Relaxed point defects in Mg2Al2Se3S2 (P-3m1)

Each is one defect in a periodic cell, named by the atoms that it adds and removes. Nearby atoms may have rearranged, and its site needn't be the most stable one. Unless it was free, the lattice is the bulk crystal's, which may come from another functional.

V in place of one Mg atom (Al14Mg13S14Se21V, charge +3, atomic moments summing to 1.7 μB), relaxed in r2SCAN+rVV10:
63
Lattice="7.6287 6.6066 0 -1.9072 9.91 0 0 0 15.6836" pbc="T T T"
Se 0.001 6.582 0.01
Se 3.848 6.618 0.004
Se 1.934 9.934 0.013
Se 0.024 0.137 0.097
Se 1.792 3.214 0.092
Se 5.809 9.857 0.099
V -0.147 2.298 1.566
Mg 5.689 5.511 1.683
Mg 1.888 5.556 1.68
Mg 3.744 8.801 1.724
Mg -0.018 8.866 1.707
Mg 1.881 12.146 1.716
Mg 5.686 12.202 1.718
S -0.017 4.339 2.904
S 3.781 4.45 2.923
S 5.787 7.764 2.909
S 3.794 11.021 2.923
S -0.154 11.128 2.9
S 5.702 14.367 2.937
S 1.855 7.731 2.953
Al -0.016 4.388 5.126
Al 3.797 4.425 5.109
Al 1.889 7.719 5.14
Al 5.737 7.734 5.13
Al -0.042 11.043 5.107
Al 3.799 11.021 5.112
Al 5.711 14.336 5.124
Se 1.88 12.128 6.138
Se 5.709 12.124 6.146
Se -0.018 2.22 6.212
Se 1.876 5.511 6.162
Se 5.699 5.528 6.156
Se -0.019 8.845 6.16
Se 3.81 8.817 6.155
Se 0.029 4.389 9.526
Se 3.835 4.398 9.504
Se 1.925 7.697 9.536
Se 5.734 7.701 9.528
Se 0.005 10.985 9.526
Se 3.826 10.996 9.52
Se 5.752 14.289 9.515
Al 5.748 5.49 10.545
Al 1.906 12.107 10.545
Al 0.01 2.191 10.575
Al 1.932 5.494 10.572
Al 0.01 8.79 10.588
Al 3.826 8.802 10.582
Al 5.736 12.088 10.558
S 5.829 5.465 12.738
S 1.878 12.127 12.739
S 0.02 2.178 12.765
S 1.986 5.483 12.766
S 0.024 8.758 12.783
S 3.854 8.795 12.777
S 5.747 12.008 12.752
Mg 0.088 4.395 13.932
Mg 3.925 4.422 13.945
Mg 5.754 7.638 13.936
Mg 3.753 11.025 13.91
Mg 1.951 7.678 13.999
Mg 0.022 10.964 13.958
Mg 5.77 14.179 13.954
Se 3.804 13.195 15.662

V in place of one Mg atom (Al14Mg13S14Se21V, charge +1, atomic moments summing to 1.8 μB), loosely relaxed in r2SCAN+rVV10:
63
Lattice="7.6287 6.6066 0 -1.9072 9.91 0 0 0 15.6836" pbc="T T T"
Se -0.012 6.611 0.002
Se 3.819 6.595 0
Se 1.916 9.93 0.005
Se 5.773 9.873 0.049
Se -0.002 0.074 0.07
Se 1.842 3.268 0.066
V -0.002 2.204 1.569
Mg 1.907 5.521 1.603
Mg 5.717 5.491 1.616
Mg 0.015 8.804 1.616
Mg 3.802 8.797 1.604
Mg 1.925 12.117 1.616
Mg 5.71 12.123 1.602
S -0.005 4.331 2.88
S 3.808 4.414 2.908
S 1.909 7.702 2.918
S 5.789 7.742 2.882
S -0.053 11.049 2.89
S 3.813 10.997 2.905
S 5.731 14.309 2.908
Al 0.01 4.379 5.072
Al 3.818 4.398 5.077
Al 1.912 7.702 5.086
Al 5.75 7.712 5.075
Al -0.003 11.018 5.076
Al 3.815 11.004 5.073
Al 5.734 14.311 5.077
Se 1.901 5.498 6.14
Se 5.723 5.508 6.132
Se 0.005 8.819 6.143
Se 3.826 8.799 6.136
Se 1.906 12.108 6.143
Se 5.728 12.102 6.128
Se 0.005 2.2 6.171
Se 0.004 4.408 9.538
Se 3.815 4.412 9.537
Se 5.719 7.718 9.544
Se -0.005 11.009 9.538
Se 3.806 11.014 9.534
Se 5.726 14.314 9.536
Se 1.904 7.707 9.554
Al -0.004 2.21 10.611
Al 1.903 5.505 10.62
Al 5.724 5.514 10.599
Al -0.009 8.814 10.619
Al 3.806 8.819 10.617
Al 1.893 12.122 10.601
Al 5.714 12.109 10.598
S -0.003 2.207 12.781
S 1.915 5.505 12.793
S 5.764 5.523 12.771
S -0.009 8.806 12.793
S 3.806 8.823 12.789
S 1.877 12.146 12.774
S 5.708 12.078 12.771
Mg 3.858 4.442 14.036
Mg 0 11.009 14.049
Mg 3.768 11.035 14.041
Mg 5.728 14.264 14.036
Mg 0 4.414 14.053
Mg 1.907 7.712 14.085
Mg 5.71 7.714 14.05
Se 3.818 13.227 15.661

V in place of one Mg atom (Al14Mg13S14Se21V, charge -1, atomic moments summing to 2.8 μB), relaxed in r2SCAN+rVV10:
63
Lattice="7.6287 6.6066 0 -1.9072 9.91 0 0 0 15.6836" pbc="T T T"
Se 0.001 0.011 0.016
Se 1.897 3.297 0.016
Se 3.811 6.6 -0.002
Se 1.917 9.916 0.001
Se 5.728 9.903 0.015
V 0 2.199 1.598
Mg 1.9 5.497 1.608
Mg 5.731 5.504 1.61
Mg 0.003 8.811 1.609
Mg 3.821 8.796 1.61
Mg 1.903 12.113 1.611
Mg 5.722 12.098 1.611
S 0 4.367 2.892
S 3.821 4.408 2.908
S 1.908 7.697 2.911
S 5.752 7.712 2.891
S -0.026 11.022 2.89
S 3.803 10.999 2.908
S 5.731 14.297 2.907
Al 0 4.417 5.068
Al 3.816 4.424 5.079
Al 1.912 7.723 5.082
Al 5.733 7.729 5.068
Al -0.006 11.033 5.068
Al 3.814 11.025 5.079
Al 5.729 14.329 5.078
Se -0.004 2.214 6.148
Se 1.899 5.512 6.137
Se 5.722 5.514 6.131
Se 0.002 8.821 6.135
Se 3.816 8.813 6.138
Se 1.901 12.122 6.134
Se 5.715 12.117 6.136
Se 0.004 4.401 9.544
Se 3.815 4.399 9.545
Se 5.722 7.705 9.543
Se 0.001 11.003 9.545
Se 3.816 11.005 9.542
Se 5.725 14.31 9.545
Se 1.909 7.702 9.55
Al -0.004 2.188 10.602
Al 1.904 5.49 10.609
Al 5.72 5.493 10.601
Al -0.004 8.794 10.609
Al 3.812 8.796 10.607
Al 1.901 12.098 10.601
Al 5.719 12.094 10.602
S -0.001 2.212 12.771
S 1.908 5.514 12.782
S 5.735 5.523 12.773
S -0.003 8.822 12.782
S 3.816 8.821 12.78
S 1.894 12.131 12.773
S 5.72 12.109 12.775
Mg 0 4.407 14.08
Mg 3.827 4.418 14.068
Mg 1.907 7.716 14.081
Mg 5.724 7.717 14.079
Mg -0.004 11.021 14.08
Mg 3.802 11.025 14.067
Mg 5.723 14.31 14.069
Se -0.004 6.611 15.682
Se 3.818 13.216 15.674

V in place of one Mg atom (Al14Mg13S14Se21V, atomic moments summing to 2.5 μB), relaxed in r2SCAN+rVV10:
63
Lattice="7.6287 6.6066 0 -1.9072 9.91 0 0 0 15.6836" pbc="T T T"
Se -0.001 0.018 0.018
Se 1.892 3.295 0.016
Se -0.006 6.613 -0.001
Se 3.813 6.601 -0.001
Se 1.914 9.916 -0.001
Se 5.733 9.9 0.014
V 0 2.203 1.597
Mg 1.902 5.501 1.596
Mg 5.733 5.508 1.601
Mg 0.003 8.817 1.6
Mg 3.82 8.803 1.599
Mg 1.903 12.117 1.599
Mg 5.722 12.1 1.6
S 0.002 4.373 2.886
S 3.821 4.415 2.903
S 1.909 7.703 2.907
S 5.751 7.721 2.886
S -0.024 11.03 2.886
S 3.804 11.007 2.908
S 5.733 14.301 2.903
Al 0.005 4.391 5.056
Al 3.825 4.407 5.067
Al 1.913 7.705 5.07
Al 5.742 7.708 5.056
Al -0.002 11.01 5.056
Al 3.82 11.007 5.071
Al 5.729 14.317 5.066
Se 1.904 5.502 6.139
Se 5.725 5.51 6.145
Se 0.003 8.811 6.144
Se 3.822 8.801 6.138
Se 1.903 12.115 6.136
Se 5.726 12.115 6.136
Se 0.005 2.202 6.158
Se 0.001 4.402 9.535
Se 3.815 4.408 9.542
Se 1.905 7.713 9.549
Se 5.717 7.714 9.53
Se -0.004 11.012 9.535
Se 3.812 11.015 9.535
Se 5.717 14.313 9.538
Al -0.009 2.204 10.614
Al 1.899 5.508 10.619
Al 5.718 5.517 10.613
Al -0.013 8.815 10.62
Al 3.811 8.816 10.619
Al 1.897 12.116 10.613
Al 5.718 12.111 10.613
S -0.003 2.207 12.776
S 1.907 5.507 12.783
S 5.73 5.513 12.777
S -0.003 8.813 12.784
S 3.813 8.814 12.783
S 1.894 12.124 12.777
S 5.718 12.104 12.777
Mg -0.001 4.405 14.09
Mg 3.823 4.413 14.082
Mg 1.906 7.71 14.094
Mg 5.722 7.712 14.089
Mg -0.006 11.016 14.09
Mg 3.803 11.019 14.08
Mg 5.722 14.307 14.081
Se 3.818 13.217 15.674

V in place of one Mg atom (Al14Mg13S14Se21V, charge +2, atomic moments summing to 1.1 μB), relaxed in r2SCAN+rVV10:
63
Lattice="7.6287 6.6066 0 -1.9072 9.91 0 0 0 15.6836" pbc="T T T"
Se -0.016 6.571 0.01
Se 3.845 6.616 0.001
Se 1.925 9.924 0.019
Se 0.01 0.115 0.094
Se 1.807 3.248 0.085
Se 5.806 9.857 0.094
V -0.117 2.277 1.49
Mg 1.912 5.513 1.638
Mg 5.721 5.489 1.636
Mg 0.011 8.831 1.661
Mg 3.753 8.768 1.692
Mg 1.912 12.112 1.66
Mg 5.709 12.182 1.694
S 0.008 4.319 2.886
S 3.82 4.419 2.907
S 1.875 7.688 2.936
S 5.803 7.738 2.882
S 3.819 10.992 2.908
S -0.115 11.091 2.872
S 5.732 14.343 2.928
Al -0.001 4.377 5.092
Al 3.816 4.407 5.084
Al 1.903 7.702 5.114
Al 5.748 7.721 5.088
Al -0.016 11.029 5.064
Al 3.816 11.004 5.089
Al 5.733 14.319 5.104
Se 1.893 5.495 6.15
Se 5.718 5.516 6.139
Se 3.823 8.801 6.145
Se 1.901 12.111 6.13
Se 5.723 12.108 6.141
Se -0.001 2.201 6.181
Se 0.002 8.836 6.15
Se 0.013 4.403 9.539
Se 3.823 4.409 9.514
Se 5.721 7.719 9.543
Se -0.012 11 9.538
Se 3.807 11.014 9.529
Se 5.738 14.302 9.526
Se 1.912 7.713 9.552
Al -0.003 2.207 10.606
Al 1.918 5.508 10.595
Al 5.734 5.505 10.568
Al -0.005 8.806 10.615
Al 3.811 8.822 10.611
Al 1.889 12.121 10.575
Al 5.718 12.101 10.585
S -0.004 2.203 12.79
S 1.966 5.523 12.779
S 5.8 5.486 12.75
S -0.003 8.785 12.799
S 3.825 8.829 12.796
S 5.713 12.033 12.768
S 1.846 12.158 12.758
Mg 0.066 4.435 13.968
Mg 3.899 4.445 14
Mg 5.72 7.655 13.971
Mg 0.001 10.99 14.025
Mg 3.71 11.061 13.973
Mg 5.747 14.208 14.003
Mg 1.922 7.717 14.07
Se 3.822 13.209 15.66

V in place of one Mg atom (Al14Mg13S14Se21V, charge +2, atomic moments summing to 1.1 μB), relaxed in HSE06:
63
Lattice="7.6287 6.6066 0 -1.9072 9.91 0 0 0 15.6836" pbc="T T T"
Se -0.013 6.573 0.007
Se 3.842 6.626 0
Se 1.916 9.907 0.008
Se 0.01 0.101 0.069
Se 1.828 3.261 0.069
Se 5.796 9.869 0.069
V -0.068 2.256 1.575
Mg 5.706 5.516 1.643
Mg 1.888 5.525 1.653
Mg 3.763 8.817 1.679
Mg -0.021 8.85 1.664
Mg 1.883 12.137 1.656
Mg 5.678 12.162 1.681
S -0.028 4.337 2.884
S 3.798 4.441 2.901
S 1.87 7.715 2.916
S 5.78 7.771 2.882
S 3.783 11.02 2.908
S -0.108 11.093 2.879
S 5.708 14.343 2.909
Al -0.002 4.374 5.085
Al 3.815 4.41 5.076
Al 1.904 7.708 5.09
Al 5.752 7.725 5.082
Al -0.023 11.03 5.07
Al 3.814 11.013 5.083
Al 5.722 14.324 5.085
Se 1.891 5.5 6.127
Se 5.714 5.524 6.129
Se -0.004 8.831 6.129
Se 3.822 8.805 6.125
Se 1.892 12.114 6.122
Se 5.727 12.115 6.126
Se -0.002 2.205 6.18
Se 0.016 4.401 9.548
Se 3.825 4.405 9.542
Se 5.724 7.707 9.539
Se 0.004 10.995 9.547
Se 3.816 11.007 9.546
Se 5.735 14.302 9.547
Se 1.916 7.71 9.565
Al 0.001 2.197 10.595
Al 1.917 5.505 10.609
Al 5.733 5.505 10.591
Al -0.002 8.802 10.623
Al 3.821 8.812 10.614
Al 1.901 12.113 10.593
Al 5.723 12.1 10.599
S 0.024 2.188 12.771
S 1.957 5.497 12.788
S 5.786 5.485 12.77
S 0.009 8.774 12.803
S 3.845 8.807 12.792
S 5.734 12.045 12.777
S 1.883 12.122 12.773
Mg 0.058 4.39 13.98
Mg 3.887 4.417 13.998
Mg 1.941 7.7 14.037
Mg 5.758 7.674 13.981
Mg 0.011 10.979 14.02
Mg 3.764 11.024 13.984
Mg 5.746 14.222 14.008
Se 3.809 13.206 15.665

V in place of one Mg atom (Al14Mg13S14Se21V, charge +1, atomic moments summing to 1.8 μB), loosely relaxed in HSE06:
63
Lattice="7.6287 6.6066 0 -1.9072 9.91 0 0 0 15.6836" pbc="T T T"
Se -0.01 6.612 0.008
Se 3.811 6.591 0.004
Se 1.915 9.929 0.01
Se 0.003 0.105 0.072
Se 1.813 3.247 0.071
Se 5.801 9.863 0.059
V -0.001 2.203 1.561
Mg 1.905 5.509 1.595
Mg 5.724 5.501 1.603
Mg 0.009 8.807 1.603
Mg 3.809 8.799 1.592
Mg 1.916 12.115 1.609
Mg 5.714 12.117 1.595
S -0.006 4.314 2.859
S 3.819 4.414 2.885
S 1.91 7.699 2.889
S 5.805 7.752 2.864
S 3.81 10.999 2.883
S -0.069 11.05 2.868
S 5.729 14.309 2.885
Al 0.003 4.371 5.042
Al 3.826 4.404 5.048
Al 5.755 7.716 5.047
Al -0.011 11.016 5.048
Al 3.835 11.006 5.045
Al 5.729 14.307 5.047
Al 1.919 7.698 5.054
Se 0.006 2.199 6.138
Se 1.894 5.49 6.102
Se 5.729 5.516 6.104
Se 0.004 8.813 6.102
Se 3.831 8.801 6.102
Se 1.908 12.103 6.093
Se 5.74 12.107 6.109
Se 0.004 4.404 9.571
Se 3.815 4.42 9.573
Se 1.905 7.714 9.584
Se 5.716 7.716 9.56
Se -0.008 11.013 9.576
Se 3.802 11.012 9.57
Se 5.721 14.311 9.566
Al -0.014 2.206 10.641
Al 1.899 5.512 10.643
Al 5.724 5.519 10.627
Al -0.014 8.812 10.64
Al 3.81 8.816 10.639
Al 1.894 12.127 10.628
Al 5.712 12.109 10.624
S -0.004 2.209 12.808
S 1.916 5.509 12.811
S 5.752 5.518 12.796
S -0.01 8.803 12.808
S 3.804 8.824 12.807
S 1.888 12.141 12.798
S 5.705 12.089 12.793
Mg -0.001 4.421 14.059
Mg 3.849 4.436 14.053
Mg 1.904 7.714 14.094
Mg 5.705 7.714 14.061
Mg 0.004 11.005 14.053
Mg 3.776 11.03 14.061
Mg 5.727 14.275 14.055
Se 3.815 13.227 15.674

V in place of one Mg atom (Al14Mg13S14Se21V, atomic moments summing to 2.6 μB), relaxed in HSE06:
63
Lattice="7.6287 6.6066 0 -1.9072 9.91 0 0 0 15.6836" pbc="T T T"
Se -0.001 0.027 0.014
Se 1.887 3.291 0.016
Se -0.001 6.612 0
Se 3.807 6.602 -0.001
Se 1.914 9.912 0.004
Se 5.743 9.897 0.019
Se 3.816 13.217 0.002
V 0.004 2.199 1.575
Mg 1.903 5.496 1.592
Mg 5.732 5.516 1.593
Mg -0.003 8.817 1.591
Mg 3.826 8.803 1.594
Mg 1.899 12.114 1.595
Mg 5.729 12.101 1.595
S 0.003 4.362 2.869
S 3.826 4.411 2.885
S 1.907 7.705 2.882
S 5.759 7.726 2.872
S -0.03 11.028 2.871
S 3.81 11.009 2.884
S 5.726 14.306 2.888
Al 0.011 4.394 5.029
Al 3.82 4.396 5.043
Al 1.918 7.702 5.041
Al 5.732 7.713 5.033
Al 0.005 11.022 5.033
Al 3.824 11.01 5.041
Al 5.734 14.301 5.045
Se -0.001 2.204 6.109
Se 1.907 5.502 6.11
Se 5.726 5.507 6.097
Se 0.006 8.819 6.1
Se 3.818 8.812 6.111
Se 1.912 12.107 6.117
Se 5.731 12.099 6.115
Se -0.005 4.417 9.569
Se 3.806 4.41 9.563
Se 1.901 7.706 9.562
Se 5.719 7.707 9.579
Se -0.002 11.012 9.571
Se 3.806 11.011 9.571
Se 5.725 14.321 9.569
Al -0.006 2.213 10.639
Al 1.899 5.512 10.643
Al 5.711 5.502 10.639
Al -0.003 8.813 10.642
Al 3.799 8.811 10.639
Al 1.898 12.123 10.639
Al 5.707 12.12 10.638
S -0.004 2.205 12.796
S 1.904 5.508 12.801
S 5.721 5.512 12.797
S -0.006 8.814 12.8
S 3.813 8.815 12.796
S 1.905 12.116 12.798
S 5.718 12.115 12.796
Mg -0.003 4.405 14.097
Mg 3.815 4.408 14.094
Mg 1.905 7.713 14.096
Mg 5.718 7.713 14.099
Mg -0.003 11.016 14.098
Mg 3.812 11.015 14.096
Mg 5.72 14.316 14.095

V in place of one Mg atom (Al14Mg13S14Se21V, charge +3), relaxed in HSE06:
63
Lattice="7.6287 6.6066 0 -1.9072 9.91 0 0 0 15.6836" pbc="T T T"
Se -0.021 6.548 0.02
Se 3.847 6.622 0.009
Se 1.893 9.945 0.024
Se 1.769 3.227 0.138
Se 5.861 9.83 0.112
Se -0.004 0.173 0.165
V -0.038 2.271 1.287
Mg 5.663 5.498 1.703
Mg 1.872 5.555 1.702
Mg 3.765 8.745 1.722
Mg 0.038 8.834 1.707
Mg 1.953 12.072 1.711
Mg 5.722 12.206 1.719
S -0.021 4.231 2.847
S 5.867 7.793 2.839
S -0.136 11.112 2.836
S 3.771 4.394 2.888
S 3.856 10.973 2.888
S 5.725 14.372 2.91
S 1.882 7.7 2.954
Al 5.774 7.723 5.046
Al -0.027 11.034 5.037
Al 0.006 4.345 5.061
Al 3.81 4.399 5.071
Al 1.907 7.702 5.139
Al 3.82 11.001 5.075
Al 5.73 14.326 5.091
Se 1.886 5.477 6.12
Se 5.709 5.522 6.098
Se -0.005 8.846 6.124
Se 3.851 8.796 6.109
Se 1.894 12.104 6.094
Se 5.739 12.102 6.088
Se 0.005 2.193 6.167
Se 3.823 4.418 9.534
Se 3.79 11.007 9.547
Se 5.741 14.298 9.539
Se 0.019 4.397 9.585
Se 1.908 7.71 9.584
Se 5.726 7.734 9.59
Se -0.018 11 9.582
Al 1.925 5.509 10.618
Al 5.74 5.506 10.563
Al -0.01 8.798 10.629
Al 3.801 8.825 10.631
Al 1.886 12.133 10.582
Al 5.705 12.095 10.575
Al 0.001 2.207 10.653
S 1.989 5.527 12.808
S 5.853 5.506 12.751
S -0.02 8.741 12.82
S 3.793 8.855 12.821
S 5.679 11.991 12.764
S 1.819 12.202 12.772
S 0.002 2.204 12.851
Mg 0.055 4.478 13.915
Mg 5.669 7.667 13.931
Mg 3.969 4.498 13.962
Mg 0.032 10.938 13.954
Mg 3.654 11.092 13.967
Mg 5.738 14.133 13.972
Mg 1.918 7.715 14.089
Se 3.821 13.233 15.672
